Relaxed structures from a DFT study of W at the coincidence interface of Ru(0001) with two sheets of graphene

They can include metastable forms and reference structures, such as a clean host or a free molecule. Learned potentials proposed many of the starting structures, and made any amorphous part.

A slab (C64Ru91W), relaxed in r2SCAN+rVV10 with the first 45 atoms held:
156
Lattice="9.4387 2.3355 0 -6.7419 7.0064 0 0 0 32.23" pbc="T T F"
C 0.99 0.979 9.718
C 2.339 0.591 9.763
C 3.349 1.564 9.815
C 0.652 2.34 9.763
C 9.419 2.34 9.763
C -0.696 2.728 9.815
C 8.071 2.727 9.815
C 3.01 2.925 9.8
C 1.661 3.314 9.815
C 5.372 3.507 9.839
C 4.023 3.898 9.829
C 7.733 4.089 9.8
C 6.385 4.48 9.829
C 3.686 5.261 9.839
C 6.048 5.844 9.839
C -4.065 6.236 9.815
C 4.7 6.234 9.829
C 4.363 7.597 9.8
C 3.015 7.985 9.815
C 4.696 1.176 9.93
C 7.061 1.758 9.931
C 5.709 2.147 9.916
C -1.033 4.089 9.93
C -2.381 4.481 9.916
C 1.326 4.673 9.931
C 2.339 5.649 9.916
C -2.72 5.847 9.931
C 2.005 7.013 9.93
C -0.021 5.062 10.002
C -1.71 6.819 10.002
C 0.657 7.403 10.002
C -0.358 6.428 10.066
Ru -0.355 1.76 13.117
Ru 2.34 1.753 13.117
Ru 5.035 1.762 13.11
Ru -1.71 4.089 13.11
Ru 1.001 4.087 13.111
Ru 3.694 4.088 13.114
Ru 6.385 4.1 13.114
Ru -5.756 6.429 13.117
Ru -3.065 6.421 13.111
Ru -0.358 6.428 13.096
Ru 2.343 6.426 13.11
Ru 5.028 6.424 13.114
Ru 0.99 8.775 13.111
W -0.006 5.07 4.898
C -0.332 1.345 6.483
C 2.022 1.928 6.483
C 0.68 2.3 6.492
C 4.384 2.518 6.493
C 3.04 2.908 6.492
C -2.038 3.085 6.51
C 6.741 3.101 6.493
C 5.394 3.49 6.49
C 7.748 4.072 6.491
C 2.72 4.262 6.51
C -3.711 4.857 6.507
C 5.058 4.85 6.49
C 3.713 5.237 6.503
C -2.718 5.832 6.53
C 6.067 5.819 6.503
C -5.393 6.604 6.477
C 3.373 6.61 6.506
C 2.04 7.009 6.529
C -3.039 7.186 6.511
C -4.383 7.575 6.479
C 4.382 7.579 6.489
C -0.679 7.794 6.542
C -2.02 8.166 6.518
C 1.692 8.357 6.51
C 0.334 8.749 6.517
C 2.699 9.328 6.479
C 0.341 3.673 6.568
C -1.019 4.066 6.578
C 1.36 4.654 6.577
C -1.359 5.439 6.601
C 1.021 6.028 6.6
C -0.339 6.42 6.607
Ru -1.706 2.537 15.158
Ru 0.993 2.536 15.155
Ru 3.69 2.534 15.158
Ru 6.384 2.536 15.156
Ru 9.079 2.535 15.155
Ru -3.055 4.869 15.156
Ru -0.357 4.872 15.15
Ru 2.341 4.87 15.156
Ru 5.036 4.87 15.162
Ru -4.402 7.204 15.155
Ru -1.704 7.204 15.15
Ru 0.989 7.205 15.151
Ru 3.686 7.204 15.158
Ru -0.358 1.757 17.288
Ru 2.339 1.756 17.288
Ru 5.036 1.754 17.287
Ru -1.706 4.093 17.287
Ru 0.989 4.093 17.287
Ru 3.686 4.091 17.29
Ru 6.384 4.091 17.29
Ru -5.752 6.427 17.288
Ru -3.054 6.427 17.287
Ru -0.358 6.427 17.284
Ru 2.337 6.427 17.287
Ru 5.035 6.428 17.29
Ru 0.99 8.761 17.287
Ru -1.707 2.534 19.422
Ru 0.99 2.534 19.421
Ru 3.687 2.533 19.422
Ru 6.384 2.533 19.422
Ru 9.08 2.533 19.421
Ru -3.055 4.869 19.422
Ru -0.358 4.869 19.422
Ru 2.338 4.869 19.422
Ru 5.035 4.869 19.422
Ru -4.403 7.204 19.421
Ru -1.706 7.204 19.422
Ru 0.99 7.204 19.422
Ru 3.686 7.204 19.422
Ru -0.358 1.756 21.558
Ru 2.339 1.756 21.558
Ru 5.035 1.756 21.559
Ru -1.706 4.092 21.559
Ru 0.99 4.091 21.558
Ru 3.687 4.091 21.559
Ru 6.384 4.092 21.559
Ru -5.752 6.427 21.558
Ru -3.055 6.427 21.558
Ru -0.358 6.427 21.558
Ru 2.338 6.427 21.559
Ru 5.035 6.427 21.559
Ru 0.99 8.762 21.559
Ru -1.705 2.535 23.689
Ru 0.991 2.535 23.689
Ru 3.688 2.534 23.689
Ru 6.385 2.534 23.689
Ru 9.082 2.534 23.689
Ru -3.054 4.87 23.689
Ru -0.357 4.87 23.689
Ru 2.34 4.87 23.689
Ru 5.036 4.87 23.689
Ru -4.402 7.205 23.689
Ru -1.705 7.205 23.689
Ru 0.991 7.205 23.689
Ru 3.688 7.206 23.689
Ru -0.358 1.757 25.733
Ru 2.339 1.757 25.733
Ru 5.036 1.757 25.733
Ru -1.706 4.093 25.733
Ru 0.991 4.093 25.733
Ru 3.688 4.093 25.733
Ru 6.384 4.093 25.733
Ru -5.751 6.428 25.733
Ru -3.054 6.428 25.733
Ru -0.357 6.428 25.733
Ru 2.339 6.428 25.733
Ru 5.036 6.428 25.733
Ru 0.991 8.764 25.733

A slab (C64Ru91W, net moment 5.7 μB), relaxed in r2SCAN+rVV10 with the first 45 atoms held:
156
Lattice="9.4387 2.3355 0 -6.7419 7.0064 0 0 0 32.23" pbc="T T F"
C 0.99 0.979 9.718
C 2.339 0.591 9.763
C 3.349 1.564 9.815
C 0.652 2.34 9.763
C 9.419 2.34 9.763
C -0.696 2.728 9.815
C 8.071 2.727 9.815
C 3.01 2.925 9.8
C 1.661 3.314 9.815
C 5.372 3.507 9.839
C 4.023 3.898 9.829
C 7.733 4.089 9.8
C 6.385 4.48 9.829
C 3.686 5.261 9.839
C 6.048 5.844 9.839
C -4.065 6.236 9.815
C 4.7 6.234 9.829
C 4.363 7.597 9.8
C 3.015 7.985 9.815
C 4.696 1.176 9.93
C 7.061 1.758 9.931
C 5.709 2.147 9.916
C -1.033 4.089 9.93
C -2.381 4.481 9.916
C 1.326 4.673 9.931
C 2.339 5.649 9.916
C -2.72 5.847 9.931
C 2.005 7.013 9.93
C -0.021 5.062 10.002
C -1.71 6.819 10.002
C 0.657 7.403 10.002
C -0.358 6.428 10.066
Ru -0.355 1.76 13.117
Ru 2.34 1.753 13.117
Ru 5.035 1.762 13.11
Ru -1.71 4.089 13.11
Ru 1.001 4.087 13.111
Ru 3.694 4.088 13.114
Ru 6.385 4.1 13.114
Ru -5.756 6.429 13.117
Ru -3.065 6.421 13.111
Ru -0.358 6.428 13.096
Ru 2.343 6.426 13.11
Ru 5.028 6.424 13.114
Ru 0.99 8.775 13.111
W -0.881 5.922 4.156
C 2.329 0.592 6.501
C 4.688 1.18 6.519
C -0.366 1.368 6.495
C 7.052 1.762 6.514
C 1.995 1.954 6.505
C 0.647 2.341 6.501
C 9.41 2.342 6.494
C 4.353 2.539 6.521
C 3.005 2.926 6.518
C -2.052 3.117 6.502
C 6.713 3.123 6.513
C 5.366 3.511 6.517
C 0.312 3.699 6.51
C -1.038 4.082 6.495
C 7.726 4.092 6.504
C 2.67 4.288 6.522
C 1.325 4.675 6.52
C -3.74 4.872 6.502
C 5.029 4.873 6.512
C 3.681 5.262 6.518
C -1.382 5.452 6.46
C -2.737 5.847 6.495
C 6.038 5.844 6.505
C 0.994 6.039 6.51
C -0.36 6.435 6.47
C -5.423 6.624 6.495
C 3.344 6.623 6.514
C 1.998 7.015 6.514
C -3.068 7.211 6.509
C 4.352 7.598 6.504
C -0.703 7.803 6.509
C 1.658 8.377 6.505
Ru -1.706 2.537 15.158
Ru 0.993 2.536 15.156
Ru 3.69 2.534 15.158
Ru 6.384 2.536 15.157
Ru 9.079 2.535 15.156
Ru -3.055 4.869 15.157
Ru -0.357 4.872 15.151
Ru 2.341 4.87 15.157
Ru 5.036 4.87 15.163
Ru -4.402 7.204 15.156
Ru -1.704 7.204 15.151
Ru 0.989 7.205 15.151
Ru 3.686 7.204 15.158
Ru -0.358 1.757 17.288
Ru 2.339 1.756 17.288
Ru 5.036 1.754 17.287
Ru -1.706 4.093 17.287
Ru 0.989 4.093 17.287
Ru 3.686 4.091 17.29
Ru 6.384 4.091 17.29
Ru -5.752 6.427 17.289
Ru -3.054 6.427 17.287
Ru -0.358 6.427 17.284
Ru 2.337 6.427 17.287
Ru 5.035 6.428 17.29
Ru 0.989 8.761 17.287
Ru -1.707 2.534 19.422
Ru 0.99 2.534 19.421
Ru 3.687 2.533 19.422
Ru 6.384 2.533 19.422
Ru 9.08 2.533 19.421
Ru -3.055 4.869 19.422
Ru -0.358 4.869 19.422
Ru 2.338 4.869 19.422
Ru 5.035 4.869 19.423
Ru -4.403 7.204 19.421
Ru -1.706 7.204 19.422
Ru 0.99 7.204 19.422
Ru 3.686 7.204 19.422
Ru -0.358 1.756 21.559
Ru 2.338 1.756 21.559
Ru 5.035 1.756 21.559
Ru -1.706 4.092 21.559
Ru 0.99 4.091 21.559
Ru 3.687 4.091 21.559
Ru 6.384 4.092 21.559
Ru -5.752 6.427 21.559
Ru -3.055 6.427 21.559
Ru -0.358 6.427 21.559
Ru 2.338 6.427 21.559
Ru 5.035 6.427 21.559
Ru 0.99 8.763 21.559
Ru -1.705 2.535 23.689
Ru 0.991 2.535 23.689
Ru 3.688 2.535 23.689
Ru 6.385 2.534 23.689
Ru 9.082 2.535 23.689
Ru -3.054 4.87 23.689
Ru -0.357 4.87 23.689
Ru 2.34 4.87 23.689
Ru 5.036 4.87 23.689
Ru -4.402 7.205 23.689
Ru -1.705 7.205 23.689
Ru 0.991 7.206 23.689
Ru 3.688 7.206 23.689
Ru -0.358 1.757 25.733
Ru 2.339 1.757 25.733
Ru 5.036 1.757 25.733
Ru -1.706 4.093 25.733
Ru 0.991 4.093 25.734
Ru 3.688 4.093 25.733
Ru 6.384 4.093 25.733
Ru -5.751 6.428 25.733
Ru -3.054 6.428 25.734
Ru -0.358 6.428 25.734
Ru 2.339 6.428 25.733
Ru 5.036 6.428 25.733
Ru 0.991 8.764 25.734
